Relaxed point defects in Mo5As4 (I4/m)

Each is one defect in a periodic cell, named by the atoms that it adds and removes. Nearby atoms may have rearranged, and its site needn't be the most stable one. Unless it was free, the lattice is the bulk crystal's, which may come from another functional.

One interstitial H atom (As20HMo25), relaxed in r2SCAN with the lattice free:
46
Lattice="-0.0013 -9.6238 0 9.623 0.0013 0 -4.8108 4.8112 8.2704" pbc="T T T"
Mo 5.967 -6.753 0.015
Mo 2.869 -5.965 0.014
Mo 6.754 -3.654 0.012
Mo 3.659 -2.866 0.012
Mo 1.942 -8.466 1.631
Mo 8.469 -7.677 1.631
Mo 1.156 -1.941 1.628
Mo 7.681 -1.152 1.629
As 4.259 -7.555 1.66
As 7.558 -5.361 1.659
Mo 4.813 -4.809 1.678
As 2.068 -4.256 1.658
As 5.364 -2.063 1.659
Mo 0.001 -0.005 3.135
As 0.551 -6.875 3.291
Mo 5.969 -6.751 3.302
Mo 2.87 -5.962 3.303
Mo 6.755 -3.652 3.301
Mo 3.658 -2.865 3.303
As -0.548 -2.725 3.304
As 2.731 -0.546 3.3
As 6.893 0.554 3.301
As -2.078 -5.37 4.957
Mo 4.815 -4.807 4.957
As 2.078 -4.241 4.957
As 5.378 -2.072 4.957
Mo 1.164 -1.936 4.957
Mo -1.939 -1.156 4.957
H 0.091 0.356 4.957
Mo 1.936 1.169 4.957
Mo -1.153 1.943 4.957
As 4.253 2.083 4.957
Mo -2.868 -3.653 6.612
Mo 3.658 -2.865 6.61
As -0.548 -2.725 6.609
As 2.731 -0.546 6.613
As -2.73 0.552 6.612
As 0.552 2.749 6.622
Mo -3.653 2.871 6.611
Mo 2.871 3.662 6.61
Mo 0.001 -0.005 6.778
Mo 4.813 -4.809 8.236
As 2.068 -4.256 8.255
As -4.259 -2.064 8.254
As 4.26 2.069 8.253
As -2.064 4.262 8.254
